Relaxed structures: Pnma PdSi(101) on C2/c Lu2SiO5(20-1)

2 cells of PdSi(101) on 1 of Lu2SiO5(20-1), with [010] along [010]; the film is strained by +4.8% and −3.8% in the plane and +0.3% along its normal. The learned potential PET-MAD placed the film on the substrate, for up to three pairs of terminations. DFT then relaxed up to 6 Å on each side of the interface, with the rest of the substrate held and the rest of the film rigid, and the same atoms of each slab alone.

The interface (24 Lu, 60 O, 24 Pd and 36 Si atoms), relaxed in r2SCAN+rVV10:
144
Lattice="6.5639 0 0 -3.282 8.7169 0 0 0 46.08" pbc="T T F"
O 2.997 0.601 6.793
O 0.324 5.476 7.351
O 3.691 3.024 7.709
Lu -1.727 4.913 7.75
O -1.771 7.113 7.775
Si 2.693 1.709 7.889
Lu 0.307 7.59 7.967
O 2.414 8.329 8.242
O 1.18 2.218 8.312
Lu 5.479 1.732 8.8
O 3.083 5.723 8.799
Si 3.546 7.3 8.789
Lu 1.329 4.478 8.914
O 3.309 0.991 9.277
O -0.799 3.899 9.318
O 0.718 6.454 9.924
O -2.454 7.797 10.227
O 5.949 1.605 10.811
Lu 1.679 1.026 11.003
O 1.408 3.58 11.146
Lu -0.788 3.77 11.474
Si 0.562 6.829 11.477
O 3.778 4.668 11.6
O -0.062 8.3 11.731
O 3.245 2.142 12.136
Si 2.674 3.656 12.205
O -0.432 5.783 12.218
Lu -2.464 6.755 12.2
O 1.917 6.9 12.399
Lu 4.964 0.752 12.547
O 0.643 0.198 12.763
O -0.983 2.742 13.368
O 2.299 4.096 13.712
O 3.926 6.641 14.317
Lu 1.682 6.087 14.533
O 1.917 8.655 14.681
Lu 0.818 0.083 14.88
Si -0.608 3.183 14.875
O 2.813 1.014 15.018
O -0.038 4.699 15.003
O 0.469 2.159 15.528
O 0.038 7.191 15.544
Lu 2.464 3.09 15.667
Si 0.608 8.707 15.672
O 4.647 3.234 15.865
Lu -1.682 5.803 16.013
O 2.638 5.249 16.229
O -2.299 7.794 16.835
O 4.265 0.431 17.178
O 2.638 2.975 17.784
Lu 4.882 2.421 18
O 4.647 4.99 18.148
Lu 2.464 5.135 18.346
Si -2.674 8.234 18.341
O 0.038 1.033 18.469
O 0.469 6.066 18.485
O -0.038 3.526 19.01
O 2.813 7.21 18.995
Si -0.608 5.042 19.138
Lu 0.818 8.141 19.134
O -1.365 8.286 19.332
Lu 1.682 2.138 19.48
O 3.926 1.584 19.696
O 2.299 4.128 20.301
O -0.983 5.482 20.645
O 0.643 8.027 21.25
Lu -1.6 7.473 21.466
O 1.917 1.325 21.615
Lu 4.1 1.473 21.816
Si 2.684 4.576 21.8
O 3.257 6.089 21.923
O -0.462 2.397 22.011
O 3.756 3.555 22.464
O 3.336 8.567 22.491
Si 0.627 1.365 22.641
Lu -0.806 4.479 22.611
O 1.372 4.644 22.782
Lu 1.604 7.189 22.93
O -0.657 6.649 23.191
O 4.237 0.428 23.713
O 1.03 1.794 24.141
O -0.553 4.414 24.729
Lu 1.677 3.808 24.912
O 1.41 6.343 25.076
Si 3.948 0.894 25.234
O 3.319 2.396 25.349
Lu -0.835 6.541 25.263
O -2.793 7.557 25.498
O 3.51 4.992 25.726
O -0.399 8.579 25.886
O 5.343 1.122 26.035
Si 2.761 6.408 25.984
Lu 0.915 0.914 26.188
Lu 5.084 3.331 26.279
O 0.676 3.001 26.581
O 2.326 6.58 27.551
Pd 0.645 3.929 28.728
Si -0.945 5.816 28.682
Pd -0.947 8.288 28.721
Pd 2.559 8.51 28.804
Pd 4.117 3.867 28.898
Si 2.404 5.564 28.901
Si 2.501 1.999 29.265
Si 5.666 2.037 29.444
Si 4.053 0.023 30.333
Si 0.855 0.069 30.412
Si 0.701 4.977 30.841
Si 4.09 5.016 30.991
Pd 2.372 6.742 31.149
Pd 0.863 2.458 31.207
Pd -0.856 6.81 31.216
Pd 4.002 2.459 31.311
Pd -0.836 4.328 32.776
Pd 2.389 4.37 32.774
Pd -2.529 8.679 32.797
Pd 0.803 8.682 32.79
Si 5.706 1.85 33.009
Si 2.416 1.837 33.076
Si -0.866 6.783 33.599
Si 2.417 6.783 33.599
Si 0.776 4.854 34.531
Si 4.058 4.854 34.531
Si 0.777 1.084 35.078
Si 4.059 1.084 35.078
Pd -0.865 2.947 35.334
Pd 2.417 2.947 35.334
Pd -2.508 7.29 35.351
Pd 0.774 7.29 35.351
Pd 2.416 0.452 36.86
Pd 5.698 0.452 36.86
Pd 0.779 4.81 36.885
Pd 4.061 4.81 36.885
Si -0.863 6.612 37.21
Si 2.419 6.612 37.21
Si -0.865 2.813 37.762
Si 2.417 2.813 37.762
Si 0.777 0.888 38.818
Si 4.059 0.888 38.818
Pd 0.776 3.36 39.324
Pd 4.058 3.36 39.324
Si 0.778 5.831 39.262
Si 4.06 5.831 39.262
Pd -0.866 7.69 39.303
Pd 2.416 7.69 39.303

The strained slab of Pnma PdSi(101) alone (24 Pd and 24 Si atoms), relaxed in r2SCAN+rVV10:
48
Lattice="6.5639 0 0 -3.282 8.7169 0 0 0 24" pbc="T T F"
Pd 0.769 3.942 6.728
Pd 4.065 3.94 6.728
Pd -0.863 8.263 6.741
Pd 2.42 8.262 6.74
Si -0.864 5.787 6.781
Si 2.418 5.784 6.784
Si 2.422 2.021 7.203
Si 5.705 2.021 7.196
Si 0.778 0.094 8.291
Si 4.061 0.093 8.291
Si 0.783 4.99 8.845
Si 4.062 4.991 8.845
Pd 0.774 2.463 9.184
Pd 4.066 2.461 9.184
Pd -0.86 6.793 9.175
Pd 2.421 6.797 9.178
Pd -0.86 4.337 10.724
Pd 2.423 4.335 10.722
Pd -2.495 8.684 10.732
Pd 0.776 8.684 10.733
Si 2.422 1.845 10.964
Si 5.704 1.841 10.968
Si -0.858 6.778 11.537
Si 2.424 6.778 11.537
Si 0.783 4.849 12.47
Si 4.065 4.849 12.47
Si 0.785 1.079 13.017
Si 4.067 1.079 13.017
Pd -0.857 2.942 13.272
Pd 2.425 2.942 13.272
Pd -2.5 7.285 13.289
Pd 0.782 7.285 13.289
Pd 2.424 0.447 14.798
Pd 5.705 0.447 14.798
Pd 0.786 4.805 14.823
Pd 4.068 4.805 14.823
Si -0.855 6.608 15.148
Si 2.427 6.608 15.148
Si -0.857 2.809 15.7
Si 2.425 2.809 15.7
Si 0.784 0.884 16.756
Si 4.066 0.884 16.756
Si 0.785 5.826 17.201
Si 4.067 5.826 17.201
Pd -0.858 7.685 17.242
Pd 2.423 7.685 17.242
Pd 0.783 3.356 17.263
Pd 4.065 3.356 17.263
